Relaxed surfaces of SmIr3B2 (P6/mmm)

Miller indices refer to the conventional cell with roughly a = 5.5 Å, c = 3.1 Å. A slab's termination, or an adsorbate's site, needn't be the most stable one. Unless it was free, the lattice is the bulk crystal's, which may come from another functional.

A (11-21) slab with H2O added as an adsorbate (B20H2Ir30OSm10), relaxed in r2SCAN with the first 35 atoms held:
63
Lattice="8.3146 0 0 0 9.4916 0 0 0 25.7633" pbc="T T F"
Ir 0.975 0 6.923
Sm 5.854 0 7.289
B 6.22 2.88 7.376
Sm 1.474 4.746 7.439
B 6.22 6.612 7.376
B 2.112 1.714 7.463
B 2.112 7.778 7.463
Ir 8.22 2.276 7.667
Ir 4.185 2.413 7.704
Ir 4.185 7.078 7.704
Ir 8.22 7.215 7.667
Ir 6.979 4.746 8.22
Ir 3.113 0 8.657
B 0.079 3.265 9.536
B 0.079 6.227 9.536
Sm 8.259 0 9.626
B 4.253 1.627 9.571
Ir 2.134 2.392 9.59
Ir 6.329 2.448 9.626
Sm 4.102 4.746 9.567
Ir 6.329 7.044 9.626
Ir 2.134 7.1 9.59
B 4.253 7.865 9.571
Ir 5.342 0 10.567
Ir 1.259 4.746 10.624
B 6.51 1.598 11.588
Ir 0.273 2.373 11.632
Ir 4.43 2.373 11.632
Sm 6.539 4.746 11.585
Ir 0.273 7.119 11.632
Ir 4.43 7.119 11.632
B 6.51 7.894 11.588
Sm 2.321 0 11.678
B 2.35 3.148 11.676
B 2.35 6.344 11.676
Ir 7.602 0 12.642
Ir 3.518 4.746 12.682
Ir 2.527 2.294 13.634
Sm 0.62 4.746 13.648
Ir 2.527 7.197 13.635
Sm 4.757 0.001 13.693
B 0.461 1.483 13.728
Ir 6.723 2.356 13.672
B 4.6 3.123 13.688
B 4.598 6.369 13.689
Ir 6.723 7.136 13.671
B 0.46 8.008 13.728
Ir 5.731 4.747 14.584
Ir 1.874 0 15.046
Ir 4.666 2.319 15.549
Ir 4.667 7.176 15.549
Ir 0.626 2.471 15.597
Ir 0.626 7.021 15.597
Sm 7.372 0 15.823
B 6.727 3.022 15.814
B 6.727 6.471 15.815
B 2.629 1.869 15.884
B 2.629 7.624 15.884
Sm 2.984 4.747 16.119
Ir 7.854 4.746 16.341
H 5.048 4.001 17.9
H 5.022 5.536 17.915
O 4.457 4.757 18.065

A (11-21) slab with NH3 added as an adsorbate (B20H3Ir30NSm10), relaxed in r2SCAN with the first 35 atoms held:
64
Lattice="8.3146 0 0 0 9.4916 0 0 0 25.7633" pbc="T T F"
Ir 0.975 0 6.923
Sm 5.854 0 7.289
B 6.22 2.88 7.376
Sm 1.474 4.746 7.439
B 6.22 6.612 7.376
B 2.112 1.714 7.463
B 2.112 7.778 7.463
Ir 8.22 2.276 7.667
Ir 4.185 2.413 7.704
Ir 4.185 7.078 7.704
Ir 8.22 7.215 7.667
Ir 6.979 4.746 8.22
Ir 3.113 0 8.657
B 0.079 3.265 9.536
B 0.079 6.227 9.536
Sm 8.259 0 9.626
B 4.253 1.627 9.571
Ir 2.134 2.392 9.59
Ir 6.329 2.448 9.626
Sm 4.102 4.746 9.567
Ir 6.329 7.044 9.626
Ir 2.134 7.1 9.59
B 4.253 7.865 9.571
Ir 5.342 0 10.567
Ir 1.259 4.746 10.624
B 6.51 1.598 11.588
Ir 0.273 2.373 11.632
Ir 4.43 2.373 11.632
Sm 6.539 4.746 11.585
Ir 0.273 7.119 11.632
Ir 4.43 7.119 11.632
B 6.51 7.894 11.588
Sm 2.321 0 11.678
B 2.35 3.148 11.676
B 2.35 6.344 11.676
Ir 7.599 0 12.642
Ir 3.519 4.746 12.681
Ir 2.526 2.295 13.635
Sm 0.616 4.746 13.648
Ir 2.525 7.197 13.635
Sm 4.755 0 13.695
B 0.461 1.485 13.727
Ir 6.723 2.36 13.67
B 4.6 3.123 13.688
B 4.599 6.37 13.689
Ir 6.723 7.132 13.67
B 0.461 8.006 13.726
Ir 5.729 4.746 14.598
Ir 1.878 0 15.05
Ir 4.668 2.323 15.55
Ir 4.669 7.17 15.55
Ir 0.628 2.469 15.6
Ir 0.628 7.023 15.6
Sm 7.374 0 15.805
B 6.733 3.031 15.811
B 6.733 6.462 15.812
B 2.633 1.863 15.883
B 2.633 7.628 15.883
Sm 2.976 4.746 16.095
Ir 7.867 4.746 16.347
H 5.16 4.745 17.999
N 4.186 4.746 18.308
H 4.058 3.924 18.886
H 4.059 5.57 18.885
